Relaxed structures from a DFT study of TiCpCl adsorbed on Si-terminated C49-TiSi2(021) (axes a < c < b)

They can include metastable forms and reference structures, such as a clean host or a free molecule. Learned potentials proposed many of the starting structures, and made any amorphous part.

A slab (C5ClH5Si60Ti31), relaxed in rev-vdW-DF2 with the first 50 atoms held:
102
Lattice="11.7086 0 0 -1.6479 11.592 0 0 0 27.5" pbc="T T F"
Si 1.822 2.099 6
Si 10.859 4.418 6
Si 8.188 6.736 6
Si 5.517 9.055 6
Si 2.845 11.373 6
Si 8.806 2.053 6.371
Si 6.135 4.371 6.371
Si 3.464 6.689 6.371
Si 0.793 9.008 6.371
Si 9.83 11.326 6.371
Ti 7.108 0.096 7.026
Ti 4.437 2.414 7.026
Ti 1.766 4.732 7.026
Ti -0.906 7.051 7.026
Ti 8.132 9.369 7.026
Ti 11.299 2.226 7.299
Ti 8.627 4.544 7.299
Ti 5.956 6.863 7.299
Ti 3.285 9.181 7.299
Ti 0.614 11.499 7.299
Si 9.6 0.269 7.954
Si 6.929 2.587 7.954
Si 4.258 4.906 7.954
Si 1.586 7.224 7.954
Si -1.085 9.543 7.954
Si 4.876 0.222 8.325
Si 2.205 2.541 8.325
Si -0.466 4.859 8.325
Si 8.571 7.177 8.325
Si 5.9 9.496 8.325
Si 0.732 0.844 9.162
Si 9.77 3.162 9.162
Si 7.098 5.481 9.162
Si 4.427 7.799 9.162
Si 1.756 10.117 9.162
Si 7.717 0.797 9.533
Si 5.045 3.115 9.533
Si 2.374 5.434 9.533
Si -0.297 7.752 9.533
Si 8.74 10.07 9.533
Ti 3.347 1.158 10.188
Ti 0.676 3.477 10.188
Ti 9.713 5.795 10.188
Ti 7.042 8.114 10.188
Ti 4.371 10.432 10.188
Ti 10.209 0.97 10.46
Ti 7.538 3.289 10.46
Ti 4.866 5.607 10.46
Ti 2.195 7.926 10.46
Ti -0.476 10.244 10.46
Si 3.169 3.663 11.129
Si 0.497 5.971 11.138
Si 5.854 1.31 11.161
Si 9.51 8.299 11.152
Si 6.873 10.605 11.171
Si 1.131 1.331 11.498
Si 10.184 3.646 11.511
Si 7.521 5.944 11.493
Si 4.829 8.251 11.517
Si 2.151 10.589 11.483
Si 8.707 1.95 12.328
Si 6.043 4.237 12.318
Si 0.679 8.894 12.308
Si 9.733 11.228 12.33
Si 3.368 6.58 12.352
Si 3.918 1.871 12.772
Si 1.255 4.153 12.815
Si 10.29 6.475 12.797
Si 7.607 8.795 12.798
Si 5.019 11.077 12.815
Ti 11.243 2.193 13.344
Ti 8.575 4.518 13.322
Ti 5.948 6.744 13.336
Ti 3.177 9.15 13.315
Ti 0.574 11.463 13.284
Ti 6.461 2.033 13.613
Ti 3.797 4.372 13.594
Ti 1.114 6.702 13.595
Ti 10.164 9.021 13.603
Ti 7.544 11.37 13.67
Si 4.671 0.056 14.194
Si 2.136 2.435 14.358
Si -0.547 4.796 14.362
Si 8.494 7.103 14.355
Si 8.897 2.229 14.642
Si 6.222 4.427 14.637
Si 0.857 9.127 14.622
Si 10.036 11.474 14.633
Si 3.542 6.79 14.717
Si 5.156 8.55 14.9
Ti 4.929 10.974 15.672
Cl 7.276 10.512 15.88
H 2.039 11.407 16.764
H 5.47 1.816 17.12
C 3.067 11.296 17.102
C 5.645 0.763 17.328
H 3.233 9.09 17.448
C 3.685 10.078 17.495
C 6.825 0.194 17.867
C 4.986 10.382 17.969
H 7.739 0.731 18.111
H 5.721 9.661 18.317

A slab (C5ClH5Si60Ti31), relaxed in rev-vdW-DF2 with the first 50 atoms held:
102
Lattice="11.7086 0 0 -1.6479 11.592 0 0 0 27.5" pbc="T T F"
Si 1.822 2.099 6
Si 10.859 4.418 6
Si 8.188 6.736 6
Si 5.517 9.055 6
Si 2.845 11.373 6
Si 8.806 2.053 6.371
Si 6.135 4.371 6.371
Si 3.464 6.689 6.371
Si 0.793 9.008 6.371
Si 9.83 11.326 6.371
Ti 7.108 0.096 7.026
Ti 4.437 2.414 7.026
Ti 1.766 4.732 7.026
Ti -0.906 7.051 7.026
Ti 8.132 9.369 7.026
Ti 11.299 2.226 7.299
Ti 8.627 4.544 7.299
Ti 5.956 6.863 7.299
Ti 3.285 9.181 7.299
Ti 0.614 11.499 7.299
Si 9.6 0.269 7.954
Si 6.929 2.587 7.954
Si 4.258 4.906 7.954
Si 1.586 7.224 7.954
Si -1.085 9.543 7.954
Si 4.876 0.222 8.325
Si 2.205 2.541 8.325
Si -0.466 4.859 8.325
Si 8.571 7.177 8.325
Si 5.9 9.496 8.325
Si 0.732 0.844 9.162
Si 9.77 3.162 9.162
Si 7.098 5.481 9.162
Si 4.427 7.799 9.162
Si 1.756 10.117 9.162
Si 7.717 0.797 9.533
Si 5.045 3.115 9.533
Si 2.374 5.434 9.533
Si -0.297 7.752 9.533
Si 8.74 10.07 9.533
Ti 3.347 1.158 10.188
Ti 0.676 3.477 10.188
Ti 9.713 5.795 10.188
Ti 7.042 8.114 10.188
Ti 4.371 10.432 10.188
Ti 10.209 0.97 10.46
Ti 7.538 3.289 10.46
Ti 4.866 5.607 10.46
Ti 2.195 7.926 10.46
Ti -0.476 10.244 10.46
Si 5.848 1.336 11.127
Si 3.175 3.658 11.137
Si 0.499 5.979 11.127
Si 9.529 8.303 11.15
Si 6.88 10.602 11.149
Si 1.122 1.293 11.488
Si 10.176 3.62 11.484
Si 7.508 5.936 11.505
Si 4.82 8.268 11.505
Si 2.151 10.585 11.483
Si 8.722 1.897 12.312
Si 6.048 4.236 12.313
Si 3.344 6.584 12.314
Si 0.65 8.902 12.312
Si 9.809 11.302 12.556
Si 3.969 1.846 12.786
Si 1.269 4.19 12.785
Si 10.3 6.466 12.761
Si 7.595 8.751 12.777
Si 4.952 11.108 12.759
Ti 11.262 2.279 13.337
Ti 8.611 4.428 13.306
Ti 5.884 6.779 13.323
Ti 3.171 9.148 13.305
Ti 0.671 11.47 13.337
Ti 6.501 2.035 13.605
Ti 3.832 4.414 13.598
Ti 1.101 6.722 13.606
Ti 10.089 8.979 13.626
Ti 7.469 11.253 13.624
Si 4.838 0.118 14.328
Si -0.562 4.806 14.328
Si 8.44 6.797 14.305
Si 5.54 9.314 14.3
Si 2.243 2.585 14.414
Si 8.95 2.067 14.622
Si 6.275 4.444 14.623
Si 3.52 6.837 14.625
Si 0.787 9.151 14.622
Si 0.792 0.913 15.108
Cl 8.983 10.354 15.503
Ti 7.454 8.596 15.634
H 5.7 6.351 16.823
C 6.32 7.177 17.162
H 4.863 8.874 17.274
H 8.335 6.224 17.389
C 5.88 8.508 17.393
C 7.709 7.111 17.455
C 6.999 9.267 17.828
C 8.128 8.403 17.868
H 9.142 8.689 18.141
H 6.996 10.329 18.064

A slab (C5ClH5Si60Ti31), relaxed in rev-vdW-DF2 with the first 50 atoms held:
102
Lattice="11.7086 0 0 -1.6479 11.592 0 0 0 27.5" pbc="T T F"
Si 1.822 2.099 6
Si 10.859 4.418 6
Si 8.188 6.736 6
Si 5.517 9.055 6
Si 2.845 11.373 6
Si 8.806 2.053 6.371
Si 6.135 4.371 6.371
Si 3.464 6.689 6.371
Si 0.793 9.008 6.371
Si 9.83 11.326 6.371
Ti 7.108 0.096 7.026
Ti 4.437 2.414 7.026
Ti 1.766 4.732 7.026
Ti -0.906 7.051 7.026
Ti 8.132 9.369 7.026
Ti 11.299 2.226 7.299
Ti 8.627 4.544 7.299
Ti 5.956 6.863 7.299
Ti 3.285 9.181 7.299
Ti 0.614 11.499 7.299
Si 9.6 0.269 7.954
Si 6.929 2.587 7.954
Si 4.258 4.906 7.954
Si 1.586 7.224 7.954
Si -1.085 9.543 7.954
Si 4.876 0.222 8.325
Si 2.205 2.541 8.325
Si -0.466 4.859 8.325
Si 8.571 7.177 8.325
Si 5.9 9.496 8.325
Si 0.732 0.844 9.162
Si 9.77 3.162 9.162
Si 7.098 5.481 9.162
Si 4.427 7.799 9.162
Si 1.756 10.117 9.162
Si 7.717 0.797 9.533
Si 5.045 3.115 9.533
Si 2.374 5.434 9.533
Si -0.297 7.752 9.533
Si 8.74 10.07 9.533
Ti 3.347 1.158 10.188
Ti 0.676 3.477 10.188
Ti 9.713 5.795 10.188
Ti 7.042 8.114 10.188
Ti 4.371 10.432 10.188
Ti 10.209 0.97 10.46
Ti 7.538 3.289 10.46
Ti 4.866 5.607 10.46
Ti 2.195 7.926 10.46
Ti -0.476 10.244 10.46
Si 5.839 1.335 11.113
Si 3.162 3.656 11.126
Si 0.498 5.966 11.133
Si 9.557 8.282 11.116
Si 6.876 10.618 11.129
Si 1.13 1.321 11.511
Si 10.178 3.625 11.527
Si 7.524 5.949 11.502
Si 4.796 8.233 11.49
Si 2.147 10.576 11.492
Si 8.7 1.924 12.335
Si 6.037 4.274 12.306
Si 3.343 6.556 12.328
Si 0.69 8.892 12.329
Si 9.732 11.215 12.332
Si 3.902 1.847 12.785
Si 1.241 4.131 12.806
Si 10.291 6.445 12.8
Si 7.692 8.754 12.756
Si 4.947 11.162 12.828
Ti 5.918 6.773 13.306
Ti 0.57 11.454 13.329
Ti 11.222 2.156 13.38
Ti 8.573 4.481 13.351
Ti 3.212 9.141 13.355
Ti 6.407 2.115 13.549
Ti 3.785 4.359 13.596
Ti 1.108 6.675 13.607
Ti 10.168 8.995 13.598
Ti 7.511 11.276 13.608
Si 5.696 9.187 14.063
Si 4.694 0.09 14.337
Si 2.117 2.44 14.367
Si -0.549 4.757 14.371
Si 8.506 7.056 14.361
Si 6.206 4.496 14.629
Si 9.967 11.419 14.646
Si 8.766 2.111 14.681
Si 3.54 6.772 14.65
Si 0.869 9.103 14.654
Ti 6.859 0.372 15.693
Cl 6.853 10.151 15.842
H 4.787 2.438 16.706
C 5.532 1.757 17.109
H 7.365 3.028 17.214
C 6.888 2.064 17.375
H 2.713 11.46 17.409
C 5.309 0.396 17.471
C 7.516 0.896 17.883
C 4.887 11.457 17.947
H 8.562 0.806 18.168
H 5.051 10.438 18.29

A slab (C5ClH5Si60Ti31), relaxed in rev-vdW-DF2 with the first 50 atoms held:
102
Lattice="11.7086 0 0 -1.6479 11.592 0 0 0 27.5" pbc="T T F"
Si 1.822 2.099 6
Si 10.859 4.418 6
Si 8.188 6.736 6
Si 5.517 9.055 6
Si 2.845 11.373 6
Si 8.806 2.053 6.371
Si 6.135 4.371 6.371
Si 3.464 6.689 6.371
Si 0.793 9.008 6.371
Si 9.83 11.326 6.371
Ti 7.108 0.096 7.026
Ti 4.437 2.414 7.026
Ti 1.766 4.732 7.026
Ti -0.906 7.051 7.026
Ti 8.132 9.369 7.026
Ti 11.299 2.226 7.299
Ti 8.627 4.544 7.299
Ti 5.956 6.863 7.299
Ti 3.285 9.181 7.299
Ti 0.614 11.499 7.299
Si 9.6 0.269 7.954
Si 6.929 2.587 7.954
Si 4.258 4.906 7.954
Si 1.586 7.224 7.954
Si -1.085 9.543 7.954
Si 4.876 0.222 8.325
Si 2.205 2.541 8.325
Si -0.466 4.859 8.325
Si 8.571 7.177 8.325
Si 5.9 9.496 8.325
Si 0.732 0.844 9.162
Si 9.77 3.162 9.162
Si 7.098 5.481 9.162
Si 4.427 7.799 9.162
Si 1.756 10.117 9.162
Si 7.717 0.797 9.533
Si 5.045 3.115 9.533
Si 2.374 5.434 9.533
Si -0.297 7.752 9.533
Si 8.74 10.07 9.533
Ti 3.347 1.158 10.188
Ti 0.676 3.477 10.188
Ti 9.713 5.795 10.188
Ti 7.042 8.114 10.188
Ti 4.371 10.432 10.188
Ti 10.209 0.97 10.46
Ti 7.538 3.289 10.46
Ti 4.866 5.607 10.46
Ti 2.195 7.926 10.46
Ti -0.476 10.244 10.46
Si 5.843 1.339 11.128
Si 3.173 3.657 11.143
Si 0.499 5.978 11.13
Si 9.534 8.309 11.14
Si 6.881 10.609 11.139
Si 1.13 1.297 11.497
Si 10.168 3.635 11.495
Si 7.511 5.958 11.505
Si 4.838 8.28 11.513
Si 2.178 10.576 11.482
Si 6.047 4.257 12.316
Si 3.363 6.588 12.32
Si 0.675 8.907 12.324
Si 8.718 1.911 12.351
Si 9.799 11.283 12.547
Si 3.95 1.839 12.805
Si 1.252 4.177 12.799
Si 10.289 6.483 12.775
Si 7.595 8.752 12.778
Si 4.948 11.101 12.772
Ti 11.25 2.274 13.314
Ti 8.587 4.501 13.311
Ti 5.895 6.79 13.32
Ti 3.213 9.136 13.322
Ti 0.684 11.446 13.298
Ti 6.476 2.052 13.592
Ti 3.814 4.394 13.605
Ti 1.114 6.717 13.608
Ti 10.104 8.978 13.633
Ti 7.452 11.263 13.623
Si 4.845 0.131 14.336
Si -0.579 4.823 14.33
Si 8.464 7.019 14.309
Si 5.723 9.347 14.283
Si 2.195 2.543 14.408
Si 6.235 4.459 14.633
Si 3.535 6.797 14.635
Si 0.813 9.15 14.637
Si 8.945 2.191 14.675
Si 0.815 0.776 15.063
Cl 8.655 10.245 15.655
Ti 10.355 0.938 16.246
H 0.213 3.347 17.335
H 9.239 3.522 17.482
C 11.251 2.573 17.706
C 9.837 2.659 17.764
C -0.066 1.289 18.184
H 0.955 0.93 18.28
C 9.347 1.419 18.266
H 8.299 1.16 18.403
C 10.464 0.576 18.532
H 8.774 11.151 18.916

A slab (C5ClH5Si60Ti31), relaxed in rev-vdW-DF2 with the first 50 atoms held:
102
Lattice="11.7086 0 0 -1.6479 11.592 0 0 0 27.5" pbc="T T F"
Si 1.822 2.099 6
Si 10.859 4.418 6
Si 8.188 6.736 6
Si 5.517 9.055 6
Si 2.845 11.373 6
Si 8.806 2.053 6.371
Si 6.135 4.371 6.371
Si 3.464 6.689 6.371
Si 0.793 9.008 6.371
Si 9.83 11.326 6.371
Ti 7.108 0.096 7.026
Ti 4.437 2.414 7.026
Ti 1.766 4.732 7.026
Ti -0.906 7.051 7.026
Ti 8.132 9.369 7.026
Ti 11.299 2.226 7.299
Ti 8.627 4.544 7.299
Ti 5.956 6.863 7.299
Ti 3.285 9.181 7.299
Ti 0.614 11.499 7.299
Si 9.6 0.269 7.954
Si 6.929 2.587 7.954
Si 4.258 4.906 7.954
Si 1.586 7.224 7.954
Si -1.085 9.543 7.954
Si 4.876 0.222 8.325
Si 2.205 2.541 8.325
Si -0.466 4.859 8.325
Si 8.571 7.177 8.325
Si 5.9 9.496 8.325
Si 0.732 0.844 9.162
Si 9.77 3.162 9.162
Si 7.098 5.481 9.162
Si 4.427 7.799 9.162
Si 1.756 10.117 9.162
Si 7.717 0.797 9.533
Si 5.045 3.115 9.533
Si 2.374 5.434 9.533
Si -0.297 7.752 9.533
Si 8.74 10.07 9.533
Ti 3.347 1.158 10.188
Ti 0.676 3.477 10.188
Ti 9.713 5.795 10.188
Ti 7.042 8.114 10.188
Ti 4.371 10.432 10.188
Ti 10.209 0.97 10.46
Ti 7.538 3.289 10.46
Ti 4.866 5.607 10.46
Ti 2.195 7.926 10.46
Ti -0.476 10.244 10.46
Si 5.844 1.328 11.137
Si 3.186 3.65 11.121
Si 0.503 5.976 11.136
Si 9.532 8.305 11.12
Si 6.859 10.61 11.137
Si 1.14 1.313 11.495
Si 10.156 3.607 11.507
Si 7.506 5.95 11.495
Si 4.831 8.27 11.509
Si 2.165 10.583 11.509
Si 8.69 1.918 12.322
Si 6.033 4.259 12.319
Si 3.35 6.575 12.35
Si 0.696 8.878 12.348
Si 9.733 11.209 12.319
Si 3.93 1.824 12.799
Si 1.31 4.114 12.793
Si 10.255 6.513 12.792
Si 7.62 8.784 12.797
Si 4.942 11.091 12.83
Ti 11.259 2.128 13.332
Ti 8.536 4.491 13.333
Ti 5.941 6.811 13.301
Ti 0.564 11.477 13.3
Ti 3.242 9.132 13.353
Ti 6.446 2.05 13.609
Ti 3.805 4.354 13.589
Ti 1.083 6.644 13.599
Ti 10.142 9.017 13.589
Ti 7.488 11.307 13.608
Si 11.013 4.595 14.057
Si 4.761 0.132 14.358
Si 2.153 2.426 14.372
Si 8.465 7.111 14.372
Si 5.83 9.368 14.354
Si 8.863 2.117 14.64
Si 6.212 4.475 14.642
Si 9.922 11.417 14.642
Si 3.692 6.832 14.676
Si 0.899 9.255 14.673
Cl 0.404 5.862 16.054
Ti 1.943 7.64 16.205
H 4.054 9.708 17
C 3.331 9.057 17.487
H 1.504 10.345 17.595
H 4.507 7.181 17.824
C 1.982 9.385 17.782
C 3.565 7.719 17.905
C 1.38 8.248 18.392
C 2.357 7.221 18.469
H 0.344 8.17 18.715
H 2.201 6.22 18.864
